Relaxed structures from a DFT study of gaseous La(vinyl)Cl2; name: dichloro(vinyl)lanthanum

They can include metastable forms and fragments. An ion may have rearranged or come apart. Learned potentials proposed many of the starting structures.

The neutral form of La(vinyl)Cl2 (2 C, 2 Cl, 3 H and 1 La atoms, singlet), relaxed in ωB97X-D3(BJ):
8
pbc="F F F"
La 1.06 -0.348 -0.902
C -1.323 0.132 0.483
C -0.16 0.488 1.027
H -2.321 0.249 0.901
H -1.394 -0.353 -0.521
H -0.199 0.954 2.009
Cl 2.024 1.482 -2.499
Cl 2.313 -2.604 -0.498

The cation of La(vinyl)Cl2 (2 C, 2 Cl, 3 H and 1 La atoms, charge +1, doublet), relaxed in ωB97X-D3(BJ):
8
pbc="F F F"
La 1.956 0.001 -0.138
C -1.148 -0.292 0.557
C -0.465 0.776 0.892
H -1.948 -0.223 -0.188
H -0.962 -1.285 0.964
H -0.569 1.852 0.778
Cl 1.742 1.548 -2.108
Cl 1.394 -2.378 -0.756

The anion of La(vinyl)Cl2 (2 C, 2 Cl, 3 H and 1 La atoms, charge -1, doublet), relaxed in ωB97X-D3(BJ):
8
pbc="F F F"
La 1.26 0.186 0.839
C -1.416 -0.211 -0.163
C -0.361 -0.736 -0.799
H -1.313 0.411 0.746
H -2.467 -0.32 -0.441
H -0.599 -1.33 -1.685
Cl 1.168 2.871 0.839
Cl 3.727 -0.871 0.663

The neutral form of La(vinyl)Cl (2 C, 1 Cl, 3 H and 1 La atoms, doublet), relaxed in ωB97X-D3(BJ):
7
pbc="F F F"
La 1.537 0.552 -0.605
C -0.781 -0.981 -0.092
C -0.591 0.206 0.488
H -1.634 -1.646 0.036
H -0.046 -1.426 -0.795
H -1.369 0.555 1.165
Cl 2.883 2.739 -0.196

The cation of La(vinyl)Cl (2 C, 1 Cl, 3 H and 1 La atoms, charge +1, singlet), relaxed in ωB97X-D3(BJ):
7
pbc="F F F"
La 1.837 0.089 0.236
C -0.725 -0.679 -0.171
C -0.415 0.074 0.879
H -1.704 -1.043 -0.471
H 0.036 -1.023 -0.918
H -1.199 0.401 1.556
Cl 2.17 2.182 -1.11

The anion of La(vinyl)Cl (2 C, 1 Cl, 3 H and 1 La atoms, charge -1, singlet), relaxed in ωB97X-D3(BJ):
7
pbc="F F F"
La 1.832 0.629 -0.779
C -0.983 -1.073 -0.049
C -0.385 0.065 0.343
H -1.936 -1.44 0.343
H -0.544 -1.725 -0.812
H -0.95 0.606 1.113
Cl 2.967 2.939 -0.159
